Relaxed surfaces of Fe2GaBO5 (Pbam)

Miller indices refer to the conventional cell with roughly a = 9.7 Å, b = 12.4 Å, c = 3.1 Å. A slab's termination, or an adsorbate's site, needn't be the most stable one. Unless it was free, the lattice is the bulk crystal's, which may come from another functional.

A (001) slab with H2O added as an adsorbate (B12Fe24Ga12H2O61, net moment 48 μB), relaxed in r2SCAN+U with the first 29 atoms held:
111
Lattice="9.6028 0 0 0 12.2752 0 0 0 23.1711" pbc="T T F"
O 8.18 4.786 5.884
Fe 9.597 6.137 5.928
O 1.411 7.486 5.888
Fe 9.598 0 5.971
O 0.873 1.692 5.96
O 8.72 10.583 5.962
Fe 9.371 3.241 6.075
Fe 0.22 9.032 6.078
O 1.234 4.596 6.418
O 8.353 7.679 6.401
B 2.488 4.498 6.949
B 7.104 7.776 6.944
O 3.043 3.252 7.205
O 6.551 9.022 7.207
O 7.937 0.369 7.272
O 5.855 1.573 7.269
B 7.211 1.561 7.343
O 3.189 5.632 7.309
O 6.405 6.642 7.308
B 2.383 10.714 7.342
O 3.739 10.7 7.271
O 1.66 11.907 7.268
Ga 2.097 1.605 7.398
Ga 7.252 4.925 7.448
Ga 2.343 7.348 7.45
Ga 7.496 10.67 7.4
O 7.917 2.73 7.487
O 1.675 9.546 7.485
Fe 4.797 -0.001 7.608
Fe 4.669 2.845 8.592
Fe 4.92 9.428 8.566
O 3.484 1.129 8.725
O 5.874 4.409 8.72
Fe 4.795 6.134 8.654
O 3.719 7.867 8.718
O 6.105 11.141 8.716
Fe 9.601 0.004 8.901
O 0.948 1.786 8.939
O 8.645 10.498 8.939
Fe 9.391 3.343 8.998
O 8.383 5.05 8.977
O 1.207 7.221 8.969
Fe 0.192 8.93 8.983
O 3.169 3.299 10.214
O 6.443 8.973 10.202
O 8.021 0.464 10.327
Ga 2.271 1.497 10.334
O 5.91 1.655 10.312
B 2.492 4.498 10.305
Ga 7.064 4.676 10.348
O 3.22 5.681 10.327
Fe 9.6 6.133 10.278
O 6.368 6.596 10.33
Ga 2.515 7.607 10.336
B 7.112 7.766 10.289
O 3.661 10.621 10.311
Ga 7.313 10.813 10.317
O 1.553 11.824 10.345
Fe 4.77 0.009 10.393
B 7.276 1.635 10.378
O 1.12 4.475 10.388
O 8.48 7.792 10.351
B 2.293 10.65 10.38
O 7.945 2.841 10.49
O 1.624 9.441 10.471
O 3.547 1.067 11.71
O 5.746 4.369 11.744
O 3.837 7.928 11.722
Fe 4.99 9.485 11.671
O 5.991 11.194 11.67
Fe 4.662 2.728 11.79
Fe 4.778 6.134 11.768
O 1.038 1.761 11.947
Fe 9.571 0.029 12.003
O 8.289 5.037 11.964
O 1.297 7.283 11.961
O 8.506 10.571 11.954
Fe 9.46 3.332 12.128
Fe 0.108 9.003 12.095
O 3.103 3.428 13.125
Fe 9.592 6.163 13.083
Ga 2.407 1.248 13.212
O 6.467 8.918 13.226
Ga 7.114 11.107 13.191
O 7.908 0.574 13.311
B 2.422 4.601 13.312
Ga 6.868 4.577 13.291
B 7.167 7.74 13.344
Ga 2.689 7.778 13.264
O 3.151 5.792 13.373
O 6.436 6.549 13.404
O 8.524 7.741 13.402
O 1.548 11.81 13.375
B 7.174 1.72 13.537
O 7.826 2.942 13.496
O 1.066 4.597 13.5
O 1.734 9.427 13.453
O 5.808 1.681 13.721
B 2.262 10.681 13.73
O 3.503 10.8 14.286
Fe 4.751 0.124 14.592
Fe 4.977 9.469 14.579
Fe 4.785 6.185 14.724
O 3.908 7.882 14.7
O 6.151 11.052 14.738
O 3.283 1.397 14.823
Fe 4.411 3.046 14.761
O 5.673 4.492 14.754
H 1.896 4.121 15.628
H 2.429 2.783 16.117
O 2.638 3.733 16.115

A (001) slab with H2O added as an adsorbate (B12Fe24Ga12H2O61, net moment 48 μB), relaxed in r2SCAN+U with the first 29 atoms held:
111
Lattice="9.6028 0 0 0 12.2752 0 0 0 23.1711" pbc="T T F"
O 8.18 4.786 5.884
Fe 9.597 6.137 5.928
O 1.411 7.486 5.888
Fe 9.598 0 5.971
O 0.873 1.692 5.96
O 8.72 10.583 5.962
Fe 9.371 3.241 6.075
Fe 0.22 9.032 6.078
O 1.234 4.596 6.418
O 8.353 7.679 6.401
B 2.488 4.498 6.949
B 7.104 7.776 6.944
O 3.043 3.252 7.205
O 6.551 9.022 7.207
O 7.937 0.369 7.272
O 5.855 1.573 7.269
B 7.211 1.561 7.343
O 3.189 5.632 7.309
O 6.405 6.642 7.308
B 2.383 10.714 7.342
O 3.739 10.7 7.271
O 1.66 11.907 7.268
Ga 2.097 1.605 7.398
Ga 7.252 4.925 7.448
Ga 2.343 7.348 7.45
Ga 7.496 10.67 7.4
O 7.917 2.73 7.487
O 1.675 9.546 7.485
Fe 4.797 -0.001 7.608
Fe 4.673 2.841 8.586
Fe 4.799 6.135 8.639
Fe 4.928 9.437 8.595
O 3.487 1.133 8.717
O 5.874 4.41 8.724
O 3.726 7.865 8.718
O 6.109 11.143 8.733
O 0.948 1.78 8.94
O 8.644 10.493 8.93
Fe 9.595 12.273 8.89
Fe 9.395 3.342 8.988
O 8.384 5.054 8.971
O 1.21 7.227 8.97
Fe 0.2 8.939 8.972
O 3.171 3.294 10.225
O 6.424 8.973 10.237
O 8.024 0.477 10.316
Ga 2.29 1.472 10.313
O 5.91 1.663 10.319
B 2.493 4.494 10.302
Ga 7.069 4.682 10.346
O 3.228 5.675 10.333
Fe 0.002 6.134 10.261
O 6.369 6.596 10.34
Ga 2.539 7.605 10.33
B 7.102 7.776 10.313
O 3.697 10.626 10.319
Ga 7.317 10.794 10.35
O 1.579 11.817 10.328
B 7.279 1.643 10.372
O 1.123 4.473 10.359
O 8.475 7.796 10.377
B 2.329 10.652 10.367
O 7.943 2.852 10.479
O 1.665 9.439 10.453
Fe 4.832 12.263 10.456
O 3.549 1.065 11.707
Fe 4.789 6.14 11.741
O 3.86 7.923 11.741
Fe 4.649 2.739 11.767
O 5.743 4.378 11.753
Fe 4.971 9.55 11.785
O 6.072 11.186 11.762
Fe 9.549 0.029 11.936
O 1.038 1.733 11.942
O 8.287 5.036 11.949
O 1.312 7.258 11.925
O 8.571 10.543 11.852
Fe 0.117 8.959 11.991
Fe 9.472 3.323 12.096
Fe 9.6 6.152 13.072
Ga 2.384 1.219 13.199
O 3.096 3.418 13.18
O 7.97 0.528 13.339
Ga 6.895 4.544 13.288
B 2.394 4.583 13.341
Ga 2.694 7.741 13.261
O 6.548 8.902 13.277
Ga 7.279 10.976 13.336
O 1.038 4.572 13.418
O 3.114 5.781 13.438
B 7.244 7.73 13.419
O 1.521 11.744 13.406
B 7.233 1.672 13.53
O 7.859 2.912 13.472
O 6.538 6.53 13.499
O 8.61 7.763 13.495
O 1.691 9.361 13.475
B 2.304 10.605 13.54
O 5.866 1.635 13.708
O 3.654 10.693 13.696
Fe 4.768 0.039 14.415
H 0.013 10.947 14.429
H 9.057 9.497 14.485
Fe 4.494 2.913 14.649
O 8.814 10.429 14.636
O 5.639 4.439 14.712
Fe 4.802 6.163 14.672
O 3.92 7.868 14.706
Fe 5.021 9.421 14.657
O 3.335 1.326 14.754
O 6.104 11.006 14.786

A (001) slab with H2O added as an adsorbate (B12Fe24Ga12H2O61, net moment 48 μB), relaxed in r2SCAN+U with the first 29 atoms held:
111
Lattice="9.6028 0 0 0 12.2752 0 0 0 23.1711" pbc="T T F"
O 8.18 4.786 5.884
Fe 9.597 6.137 5.928
O 1.411 7.486 5.888
Fe 9.598 0 5.971
O 0.873 1.692 5.96
O 8.72 10.583 5.962
Fe 9.371 3.241 6.075
Fe 0.22 9.032 6.078
O 1.234 4.596 6.418
O 8.353 7.679 6.401
B 2.488 4.498 6.949
B 7.104 7.776 6.944
O 3.043 3.252 7.205
O 6.551 9.022 7.207
O 7.937 0.369 7.272
O 5.855 1.573 7.269
B 7.211 1.561 7.343
O 3.189 5.632 7.309
O 6.405 6.642 7.308
B 2.383 10.714 7.342
O 3.739 10.7 7.271
O 1.66 11.907 7.268
Ga 2.097 1.605 7.398
Ga 7.252 4.925 7.448
Ga 2.343 7.348 7.45
Ga 7.496 10.67 7.4
O 7.917 2.73 7.487
O 1.675 9.546 7.485
Fe 4.797 -0.001 7.608
Fe 4.672 2.846 8.564
Fe 4.796 6.139 8.65
Fe 4.922 9.427 8.569
O 3.489 1.13 8.722
O 5.873 4.409 8.716
O 3.719 7.866 8.723
O 6.106 11.143 8.725
Fe 9.599 -0.001 8.906
O 0.949 1.777 8.939
O 8.645 10.494 8.942
Fe 9.402 3.348 8.982
O 8.389 5.059 8.967
O 1.205 7.218 8.968
Fe 0.193 8.925 8.979
O 3.159 3.3 10.197
O 6.435 8.975 10.202
O 8.03 0.456 10.347
Ga 2.276 1.465 10.331
O 5.923 1.652 10.318
O 1.118 4.475 10.346
B 2.484 4.504 10.283
Ga 7.082 4.678 10.334
O 3.224 5.678 10.321
Fe 9.601 6.138 10.303
O 6.368 6.597 10.333
Ga 2.511 7.599 10.348
B 7.108 7.771 10.297
O 3.676 10.613 10.323
Ga 7.321 10.807 10.333
O 1.57 11.815 10.343
B 7.29 1.631 10.382
O 8.475 7.8 10.37
B 2.308 10.639 10.38
Fe 4.799 12.269 10.402
O 7.958 2.838 10.467
O 1.635 9.435 10.462
O 3.596 1.088 11.697
Fe 4.614 2.794 11.664
O 5.76 4.365 11.726
Fe 4.979 9.467 11.681
O 6.007 11.179 11.705
Fe 4.784 6.137 11.76
O 3.817 7.908 11.762
O 1.082 1.737 11.944
O 8.31 5.016 11.943
O 1.275 7.25 11.929
Fe 0.008 0.003 12.026
O 8.526 10.545 11.954
Fe 9.482 3.298 12.082
Fe 0.112 8.968 12.064
Ga 2.474 1.252 13.223
O 3.136 3.37 13.186
Fe 0.008 6.115 13.175
O 6.481 8.858 13.179
Ga 7.144 11.059 13.218
B 2.432 4.545 13.321
Ga 6.917 4.529 13.257
Ga 2.618 7.7 13.3
B 7.199 7.701 13.348
O 8.001 0.495 13.37
O 1.079 4.526 13.407
O 3.166 5.733 13.368
O 6.487 6.503 13.414
O 1.752 9.431 13.42
O 1.621 11.811 13.366
O 7.854 2.877 13.455
O 8.555 7.728 13.462
B 7.311 1.632 13.743
B 2.316 10.665 13.69
O 3.57 10.736 14.236
O 6.08 1.531 14.327
Fe 4.608 2.88 14.599
Fe 5.014 9.365 14.567
O 5.694 4.441 14.7
Fe 4.814 6.13 14.668
O 3.902 7.811 14.742
O 3.409 1.344 14.796
O 6.222 10.901 14.787
Fe 4.816 12.265 14.752
O 1.229 7.262 15.008
H 0.677 8.058 15.026
H 1.976 7.42 15.609

A (001) slab with H2O added as an adsorbate (B12Fe24Ga12H2O61, net moment 48 μB), relaxed in r2SCAN+U with the first 29 atoms held:
111
Lattice="9.6028 0 0 0 12.2752 0 0 0 23.1711" pbc="T T F"
O 8.18 4.786 5.884
Fe 9.597 6.137 5.928
O 1.411 7.486 5.888
Fe 9.598 0 5.971
O 0.873 1.692 5.96
O 8.72 10.583 5.962
Fe 9.371 3.241 6.075
Fe 0.22 9.032 6.078
O 1.234 4.596 6.418
O 8.353 7.679 6.401
B 2.488 4.498 6.949
B 7.104 7.776 6.944
O 3.043 3.252 7.205
O 6.551 9.022 7.207
O 7.937 0.369 7.272
O 5.855 1.573 7.269
B 7.211 1.561 7.343
O 3.189 5.632 7.309
O 6.405 6.642 7.308
B 2.383 10.714 7.342
O 3.739 10.7 7.271
O 1.66 11.907 7.268
Ga 2.097 1.605 7.398
Ga 7.252 4.925 7.448
Ga 2.343 7.348 7.45
Ga 7.496 10.67 7.4
O 7.917 2.73 7.487
O 1.675 9.546 7.485
Fe 4.797 -0.001 7.608
Fe 4.672 2.842 8.579
Fe 4.8 6.136 8.641
Fe 4.929 9.437 8.594
O 3.487 1.133 8.716
O 5.874 4.409 8.722
O 3.726 7.865 8.717
O 6.11 11.144 8.734
O 0.947 1.779 8.94
O 8.644 10.493 8.93
Fe 9.593 12.273 8.89
Fe 9.395 3.343 8.986
O 8.385 5.055 8.97
O 1.211 7.228 8.971
Fe 0.201 8.94 8.972
O 3.168 3.295 10.218
O 6.423 8.972 10.235
O 8.024 0.476 10.32
Ga 2.289 1.466 10.311
O 5.912 1.664 10.323
B 2.492 4.497 10.298
Ga 7.07 4.68 10.344
O 3.23 5.676 10.333
Fe 0.003 6.135 10.261
O 6.369 6.594 10.337
Ga 2.541 7.605 10.33
B 7.101 7.775 10.311
O 3.698 10.627 10.321
O 1.58 11.817 10.324
B 7.281 1.643 10.375
O 1.123 4.475 10.356
O 8.474 7.796 10.376
B 2.331 10.651 10.366
Ga 7.319 10.792 10.354
O 7.947 2.852 10.478
O 1.667 9.439 10.453
Fe 4.837 12.263 10.458
O 3.553 1.068 11.705
Fe 4.629 2.755 11.739
O 5.745 4.372 11.748
Fe 4.796 6.141 11.749
O 3.859 7.924 11.743
Fe 4.972 9.55 11.781
O 6.073 11.186 11.765
Fe 9.551 0.023 11.935
O 1.041 1.728 11.942
O 1.311 7.254 11.923
O 8.572 10.537 11.852
O 8.288 5.031 11.952
Fe 0.119 8.954 11.991
Fe 9.472 3.317 12.094
Fe 9.599 6.149 13.073
Ga 2.388 1.207 13.197
O 3.099 3.417 13.178
O 7.981 0.517 13.345
Ga 6.896 4.536 13.283
B 2.396 4.582 13.338
Ga 2.695 7.734 13.262
O 6.542 8.898 13.268
Ga 7.277 10.972 13.342
O 1.041 4.571 13.416
O 3.118 5.779 13.431
B 7.234 7.725 13.408
O 1.527 11.734 13.395
O 7.859 2.902 13.468
O 6.523 6.527 13.475
O 8.601 7.755 13.496
O 1.694 9.353 13.475
B 2.307 10.596 13.541
B 7.244 1.658 13.558
O 3.656 10.684 13.708
O 5.89 1.609 13.791
H 0.011 10.919 14.422
Fe 4.764 0.023 14.453
H 9.036 9.473 14.475
Fe 4.504 2.905 14.628
O 8.81 10.408 14.634
O 5.644 4.437 14.708
Fe 4.803 6.157 14.68
O 3.919 7.859 14.71
Fe 5.024 9.409 14.66
O 3.333 1.32 14.752
O 6.109 10.99 14.797

A (001) slab with NH3 added as an adsorbate (B12Fe24Ga12H3NO60, net moment 48 μB), relaxed in r2SCAN+U with the first 29 atoms held:
112
Lattice="9.6028 0 0 0 12.2752 0 0 0 23.1711" pbc="T T F"
O 8.18 4.786 5.884
Fe 9.597 6.137 5.928
O 1.411 7.486 5.888
Fe 9.598 0 5.971
O 0.873 1.692 5.96
O 8.72 10.583 5.962
Fe 9.371 3.241 6.075
Fe 0.22 9.032 6.078
O 1.234 4.596 6.418
O 8.353 7.679 6.401
B 2.488 4.498 6.949
B 7.104 7.776 6.944
O 3.043 3.252 7.205
O 6.551 9.022 7.207
O 7.937 0.369 7.272
O 5.855 1.573 7.269
B 7.211 1.561 7.343
O 3.189 5.632 7.309
O 6.405 6.642 7.308
B 2.383 10.714 7.342
O 3.739 10.7 7.271
O 1.66 11.907 7.268
Ga 2.097 1.605 7.398
Ga 7.252 4.925 7.448
Ga 2.343 7.348 7.45
Ga 7.496 10.67 7.4
O 7.917 2.73 7.487
O 1.675 9.546 7.485
Fe 4.797 -0.001 7.608
Fe 4.663 2.836 8.592
Fe 4.796 6.14 8.643
Fe 4.923 9.432 8.576
O 3.485 1.131 8.737
O 5.866 4.408 8.715
O 3.721 7.867 8.721
O 6.107 11.141 8.715
Fe 9.6 0.007 8.894
O 0.951 1.782 8.93
O 8.647 10.499 8.939
Fe 9.392 3.333 8.974
O 8.381 5.046 8.968
O 1.211 7.225 8.97
Fe 0.2 8.937 8.987
O 3.167 3.305 10.233
Fe 9.592 6.14 10.247
O 6.431 8.978 10.211
O 8.007 0.461 10.321
O 5.89 1.652 10.331
B 2.491 4.504 10.305
Ga 7.052 4.666 10.328
O 3.226 5.683 10.335
O 6.366 6.597 10.329
Ga 2.525 7.598 10.343
B 7.105 7.775 10.292
O 3.679 10.619 10.328
Ga 7.306 10.815 10.31
O 1.566 11.804 10.324
Ga 2.268 1.481 10.362
B 7.259 1.627 10.369
O 1.119 4.484 10.361
O 8.474 7.798 10.351
B 2.311 10.638 10.379
Fe 4.748 0.022 10.469
O 7.924 2.838 10.452
O 1.647 9.429 10.476
O 5.736 4.351 11.743
O 3.853 7.907 11.744
Fe 4.974 9.511 11.717
O 6.031 11.204 11.701
O 3.51 1.101 11.785
Fe 4.604 2.74 11.771
Fe 4.802 6.135 11.751
O 1.011 1.741 11.856
O 8.282 5.02 11.924
O 1.314 7.254 11.949
O 8.545 10.544 11.934
Fe 9.479 3.325 12.005
Fe 0.036 12.255 11.954
Fe 0.13 8.969 12.094
Fe 9.593 6.144 13.044
O 6.491 8.864 13.17
Ga 7.192 11.056 13.193
O 3.067 3.392 13.279
Ga 6.905 4.535 13.258
Ga 2.708 7.74 13.283
B 7.196 7.7 13.33
O 1.615 11.751 13.346
O 8.049 0.521 13.372
Ga 2.292 1.321 13.367
B 2.378 4.572 13.391
O 6.477 6.503 13.417
O 8.551 7.718 13.412
O 7.9 2.908 13.467
O 1.015 4.561 13.455
O 3.105 5.761 13.456
O 1.744 9.369 13.47
B 7.291 1.664 13.555
B 2.349 10.617 13.583
O 5.953 1.578 13.789
O 3.689 10.678 13.876
Fe 4.832 12.252 14.496
H 9.584 1.264 14.609
Fe 4.589 2.875 14.646
Fe 5.088 9.37 14.625
N 0.818 1.829 14.739
H 0.552 2.81 14.704
O 5.697 4.426 14.717
Fe 4.809 6.125 14.686
O 3.953 7.836 14.717
O 3.491 1.3 14.833
O 6.266 10.946 14.763
H 1.242 1.617 15.635

A (001) slab with NH3 added as an adsorbate (B12Fe24Ga12H3NO60, net moment 48 μB), relaxed in r2SCAN+U with the first 29 atoms held:
112
Lattice="9.6028 0 0 0 12.2752 0 0 0 23.1711" pbc="T T F"
O 8.18 4.786 5.884
Fe 9.597 6.137 5.928
O 1.411 7.486 5.888
Fe 9.598 0 5.971
O 0.873 1.692 5.96
O 8.72 10.583 5.962
Fe 9.371 3.241 6.075
Fe 0.22 9.032 6.078
O 1.234 4.596 6.418
O 8.353 7.679 6.401
B 2.488 4.498 6.949
B 7.104 7.776 6.944
O 3.043 3.252 7.205
O 6.551 9.022 7.207
O 7.937 0.369 7.272
O 5.855 1.573 7.269
B 7.211 1.561 7.343
O 3.189 5.632 7.309
O 6.405 6.642 7.308
B 2.383 10.714 7.342
O 3.739 10.7 7.271
O 1.66 11.907 7.268
Ga 2.097 1.605 7.398
Ga 7.252 4.925 7.448
Ga 2.343 7.348 7.45
Ga 7.496 10.67 7.4
O 7.917 2.73 7.487
O 1.675 9.546 7.485
Fe 4.797 -0.001 7.608
Fe 4.669 2.846 8.566
Fe 4.925 9.428 8.566
O 3.487 1.131 8.723
O 5.873 4.407 8.714
Fe 4.798 6.139 8.661
O 3.721 7.868 8.718
O 6.107 11.143 8.725
Fe 9.597 0.001 8.905
O 0.949 1.777 8.94
O 8.646 10.498 8.942
Fe 9.397 3.342 8.987
O 8.385 5.052 8.968
O 1.211 7.226 8.973
Fe 0.2 8.935 8.991
O 3.15 3.302 10.195
O 6.446 8.973 10.199
O 8.029 0.457 10.349
Ga 2.271 1.468 10.333
O 5.92 1.655 10.318
B 2.481 4.509 10.29
Ga 7.071 4.672 10.335
O 3.223 5.681 10.333
Fe 9.599 6.137 10.264
O 6.371 6.594 10.325
Ga 2.524 7.603 10.345
B 7.114 7.765 10.291
O 3.674 10.624 10.323
Ga 7.324 10.807 10.334
O 1.564 11.82 10.348
Fe 4.798 0.002 10.401
B 7.288 1.632 10.385
O 1.113 4.482 10.355
O 8.482 7.793 10.364
B 2.306 10.646 10.387
O 7.958 2.837 10.473
O 1.637 9.44 10.476
O 3.583 1.086 11.703
Fe 4.596 2.797 11.673
O 5.756 4.352 11.719
O 3.839 7.924 11.731
Fe 4.993 9.48 11.666
O 6.009 11.188 11.703
Fe 4.796 6.137 11.808
Fe 9.596 0.004 12.024
O 1.074 1.736 11.957
O 8.294 5.003 11.958
O 1.305 7.275 11.965
O 8.522 10.542 11.957
Fe 9.486 3.303 12.107
Fe 0.123 8.983 12.114
Fe 9.6 6.14 13.056
Ga 2.455 1.222 13.224
O 3.134 3.417 13.178
O 6.47 8.87 13.184
Ga 7.139 11.053 13.224
Ga 6.894 4.524 13.263
B 2.447 4.602 13.324
Ga 2.702 7.736 13.283
B 7.165 7.692 13.314
O 7.991 0.491 13.376
O 1.088 4.591 13.408
O 3.189 5.779 13.387
O 6.431 6.506 13.351
O 8.521 7.7 13.436
O 1.597 11.786 13.373
O 7.852 2.873 13.463
O 1.748 9.403 13.467
B 7.299 1.631 13.738
B 2.291 10.649 13.737
O 6.056 1.538 14.301
O 3.534 10.757 14.299
Fe 4.59 2.909 14.568
Fe 4.987 9.388 14.567
O 5.709 4.436 14.719
O 3.876 7.857 14.735
Fe 4.799 0.009 14.75
O 3.389 1.367 14.785
O 6.205 10.917 14.789
Fe 4.897 6.209 14.86
H 7.047 7.346 16.253
N 6.247 6.795 16.55
H 6.613 5.917 16.902
H 5.824 7.288 17.329

A (001) slab with NH3 added as an adsorbate (B12Fe24Ga12H3NO60, net moment 48 μB), relaxed in r2SCAN+U with the first 29 atoms held:
112
Lattice="9.6028 0 0 0 12.2752 0 0 0 23.1711" pbc="T T F"
O 8.18 4.786 5.884
Fe 9.597 6.137 5.928
O 1.411 7.486 5.888
Fe 9.598 0 5.971
O 0.873 1.692 5.96
O 8.72 10.583 5.962
Fe 9.371 3.241 6.075
Fe 0.22 9.032 6.078
O 1.234 4.596 6.418
O 8.353 7.679 6.401
B 2.488 4.498 6.949
B 7.104 7.776 6.944
O 3.043 3.252 7.205
O 6.551 9.022 7.207
O 7.937 0.369 7.272
O 5.855 1.573 7.269
B 7.211 1.561 7.343
O 3.189 5.632 7.309
O 6.405 6.642 7.308
B 2.383 10.714 7.342
O 3.739 10.7 7.271
O 1.66 11.907 7.268
Ga 2.097 1.605 7.398
Ga 7.252 4.925 7.448
Ga 2.343 7.348 7.45
Ga 7.496 10.67 7.4
O 7.917 2.73 7.487
O 1.675 9.546 7.485
Fe 4.797 -0.001 7.608
Fe 4.673 2.847 8.562
Fe 4.801 6.143 8.649
Fe 4.925 9.432 8.6
O 3.489 1.135 8.716
O 5.874 4.408 8.719
O 3.721 7.865 8.722
O 6.111 11.146 8.727
O 0.948 1.777 8.937
O 8.645 10.49 8.943
Fe 9.594 12.272 8.901
Fe 9.402 3.345 8.981
O 8.386 5.054 8.968
O 1.213 7.228 8.979
Fe 0.206 8.937 8.999
O 3.149 3.303 10.203
O 6.424 8.978 10.225
O 8.042 0.452 10.349
Ga 2.281 1.46 10.314
O 5.934 1.654 10.311
B 2.48 4.51 10.29
Ga 7.077 4.669 10.335
O 3.225 5.679 10.332
Fe 9.596 6.145 10.265
O 6.375 6.594 10.329
B 7.103 7.781 10.307
O 3.687 10.621 10.312
Ga 7.321 10.778 10.339
O 1.574 11.812 10.327
B 7.301 1.625 10.381
O 1.112 4.484 10.351
Ga 2.533 7.603 10.351
O 8.475 7.801 10.383
B 2.321 10.643 10.377
Fe 4.826 12.265 10.394
O 7.968 2.835 10.471
O 1.653 9.435 10.491
O 3.604 1.083 11.67
Fe 4.605 2.789 11.664
O 5.753 4.35 11.725
O 6.051 11.211 11.714
Fe 4.815 6.143 11.756
O 3.853 7.906 11.75
Fe 4.926 9.559 11.823
O 1.087 1.703 11.952
O 8.291 4.988 11.961
O 1.312 7.241 11.964
O 8.556 10.513 11.951
Fe 0.022 12.245 12.005
Fe 9.481 3.267 12.091
Fe 0.134 8.944 12.124
Fe 0.006 6.109 13.058
Ga 2.478 1.171 13.188
O 3.122 3.353 13.234
O 6.492 8.85 13.155
Ga 7.188 11.016 13.222
Ga 6.904 4.494 13.264
Ga 2.725 7.708 13.295
B 7.179 7.678 13.319
O 1.691 11.701 13.31
O 8.047 0.463 13.377
O 1.06 4.525 13.405
B 2.417 4.53 13.351
O 3.142 5.723 13.415
O 6.451 6.484 13.391
O 7.856 2.846 13.455
O 8.537 7.674 13.473
O 1.761 9.335 13.502
B 2.424 10.552 13.527
B 7.331 1.589 13.73
O 3.794 10.577 13.688
O 6.09 1.47 14.288
Fe 4.62 2.797 14.572
Fe 4.836 12.131 14.569
O 3.445 1.215 14.736
O 5.682 4.393 14.703
Fe 4.799 6.091 14.686
O 3.922 7.788 14.755
Fe 5.23 9.214 14.844
O 6.309 10.888 14.826
H 7.59 8.077 15.81
N 6.771 8.423 16.305
H 7.055 9.305 16.723
H 6.568 7.775 17.056

A (001) slab with NH3 added as an adsorbate (B12Fe24Ga12H3NO60, net moment 48 μB), relaxed in r2SCAN+U with the first 29 atoms held:
112
Lattice="9.6028 0 0 0 12.2752 0 0 0 23.1711" pbc="T T F"
O 8.18 4.786 5.884
Fe 9.597 6.137 5.928
O 1.411 7.486 5.888
Fe 9.598 0 5.971
O 0.873 1.692 5.96
O 8.72 10.583 5.962
Fe 9.371 3.241 6.075
Fe 0.22 9.032 6.078
O 1.234 4.596 6.418
O 8.353 7.679 6.401
B 2.488 4.498 6.949
B 7.104 7.776 6.944
O 3.043 3.252 7.205
O 6.551 9.022 7.207
O 7.937 0.369 7.272
O 5.855 1.573 7.269
B 7.211 1.561 7.343
O 3.189 5.632 7.309
O 6.405 6.642 7.308
B 2.383 10.714 7.342
O 3.739 10.7 7.271
O 1.66 11.907 7.268
Ga 2.097 1.605 7.398
Ga 7.252 4.925 7.448
Ga 2.343 7.348 7.45
Ga 7.496 10.67 7.4
O 7.917 2.73 7.487
O 1.675 9.546 7.485
Fe 4.797 -0.001 7.608
Fe 4.663 2.834 8.599
Fe 4.795 6.137 8.642
Fe 4.923 9.432 8.567
O 3.484 1.129 8.74
O 5.866 4.408 8.715
O 3.722 7.867 8.719
O 6.105 11.14 8.713
Fe 0.001 0.008 8.898
O 0.953 1.782 8.933
O 8.648 10.502 8.939
Fe 9.389 3.33 8.978
O 8.38 5.044 8.969
O 1.21 7.224 8.968
Fe 0.197 8.937 8.983
O 3.169 3.303 10.241
Fe 9.593 6.136 10.244
O 6.441 8.976 10.2
O 8.003 0.463 10.321
O 5.885 1.65 10.332
B 2.491 4.501 10.307
Ga 7.049 4.667 10.329
O 3.222 5.683 10.332
O 6.365 6.597 10.329
Ga 2.522 7.601 10.339
B 7.11 7.77 10.287
O 8.478 7.793 10.345
O 3.676 10.615 10.335
Ga 7.306 10.825 10.306
O 1.566 11.806 10.334
Ga 2.267 1.487 10.372
B 7.254 1.628 10.37
O 1.119 4.481 10.365
B 2.308 10.638 10.384
Fe 4.736 0.022 10.467
O 7.919 2.839 10.457
O 1.641 9.429 10.47
O 5.734 4.354 11.746
O 3.852 7.909 11.734
Fe 5 9.482 11.682
O 6.016 11.196 11.692
O 3.504 1.097 11.798
Fe 4.617 2.726 11.796
Fe 4.789 6.128 11.751
O 1.007 1.751 11.861
O 8.28 5.028 11.924
O 8.537 10.559 11.938
Fe 9.475 3.333 12.014
O 1.315 7.27 11.954
Fe 0.037 12.265 11.967
Fe 0.133 8.991 12.092
Fe 9.589 6.159 13.038
O 6.484 8.88 13.188
Ga 7.173 11.083 13.186
O 3.064 3.4 13.267
Ga 6.901 4.554 13.259
B 7.194 7.716 13.334
Ga 2.704 7.758 13.274
O 8.021 0.545 13.362
Ga 2.291 1.35 13.383
O 1.017 4.578 13.45
B 2.38 4.584 13.378
O 3.113 5.769 13.436
O 6.478 6.517 13.418
O 8.549 7.737 13.403
O 1.598 11.785 13.375
B 7.264 1.69 13.534
O 7.888 2.927 13.475
O 1.756 9.401 13.453
O 5.913 1.614 13.722
B 2.313 10.656 13.69
O 3.583 10.741 14.192
Fe 4.824 0.036 14.561
H 9.574 1.316 14.618
Fe 5.04 9.413 14.583
N 0.814 1.871 14.747
H 0.563 2.855 14.71
Fe 4.577 2.919 14.676
O 5.7 4.45 14.727
Fe 4.808 6.146 14.682
O 3.945 7.848 14.702
O 6.242 10.983 14.746
O 3.478 1.359 14.869
H 1.24 1.655 15.64
